Relaxed point defects in Fe3NiAl4 (P4/mmm)

Each is one defect in a periodic cell, named by the atoms that it adds and removes. Nearby atoms may have rearranged, and its site needn't be the most stable one. Unless it was free, the lattice is the bulk crystal's, which may come from another functional.

One Fe vacancy (Al48Fe35Ni12, net moment 24.8 μB), relaxed in r2SCAN:
95
Lattice="5.3376 -8.0064 0 5.3376 8.0064 0 -2.6688 2.6688 14.1225" pbc="T T T"
Fe 5.34 -5.357 0.037
Fe 2.656 -2.667 0.023
Fe 5.345 -2.686 -0.001
Fe 8.019 -2.665 0.007
Fe 2.643 0.004 0.031
Fe 8.031 -0.004 0.022
Fe 2.657 2.672 0.009
Fe 8.018 2.661 0.02
Fe 5.331 5.357 0.038
Fe -0.003 0 0.091
Al 4.001 -3.997 1.835
Al 6.677 -3.995 1.832
Al 4.008 -1.337 1.803
Al 6.671 -1.338 1.803
Al 4.007 1.337 1.801
Al 6.67 1.334 1.804
Al 4 3.995 1.832
Al 6.675 3.993 1.836
Al 1.333 -1.335 1.92
Al 1.333 1.334 1.917
Al 9.343 1.331 1.921
Al 4.004 6.671 1.918
Fe 2.702 -2.675 3.647
Fe 5.34 -2.599 3.644
Fe 2.757 0.004 3.649
Fe 5.338 -0.001 3.634
Fe 5.336 2.597 3.644
Fe 2.701 2.676 3.644
Fe 7.975 2.674 3.649
Fe 2.638 5.328 3.646
Fe 5.341 -5.253 3.658
Fe 7.92 -0.005 3.655
Fe 5.336 5.252 3.657
Al 1.335 -1.331 5.373
Al 1.338 1.334 5.376
Al 9.342 1.332 5.373
Al 4.003 6.671 5.377
Al 4 -3.991 5.459
Al 4.011 -1.335 5.48
Al 6.665 -1.338 5.482
Al 4.009 1.336 5.481
Al 6.664 1.334 5.48
Al 1.342 4.015 5.462
Al 3.997 3.99 5.462
Al 6.676 3.991 5.458
Ni 0.001 0 6.961
Ni 2.653 0 7.018
Ni 8.023 0 7.011
Ni 0.001 2.655 6.993
Ni 5.338 5.35 6.994
Ni 2.661 -2.662 7.052
Ni 5.338 -2.672 7.079
Ni 5.337 0 7.091
Ni 2.661 2.663 7.067
Ni 5.336 2.672 7.077
Ni 8.015 2.663 7.052
Ni 2.677 5.342 7.065
Al 4.005 -4.017 8.644
Al 1.322 -1.327 8.635
Al -1.322 1.326 8.633
Al 1.32 1.324 8.639
Al 6.669 4.016 8.644
Al 4.016 6.684 8.635
Al 3.988 -1.335 8.658
Al 6.686 -1.331 8.658
Al 3.99 1.333 8.662
Al 6.687 1.335 8.655
Al 1.329 3.99 8.651
Al 4.008 4.017 8.652
Fe 2.654 -2.671 10.476
Fe 5.332 -2.692 10.47
Fe -0.004 0.001 10.488
Fe 2.651 -0.01 10.489
Fe 5.341 0.002 10.463
Fe -0.007 2.655 10.493
Fe 2.654 2.664 10.479
Fe 5.343 2.692 10.473
Fe 8.02 2.666 10.473
Fe 2.683 5.352 10.474
Fe 5.342 5.351 10.49
Fe 2.686 8.016 10.487
Al 3.994 -4.009 12.319
Al 1.333 -1.34 12.321
Al 4.004 -1.34 12.297
Al -1.343 1.341 12.331
Al 1.329 1.332 12.32
Al 4.008 1.333 12.296
Al 6.678 1.342 12.307
Al 1.33 4.007 12.307
Al 4.006 4.008 12.306
Al 6.679 3.998 12.319
Al 1.332 6.679 12.296
Al 4.003 6.679 12.32
Fe 2.672 2.669 14.112
Fe 2.667 5.356 14.12
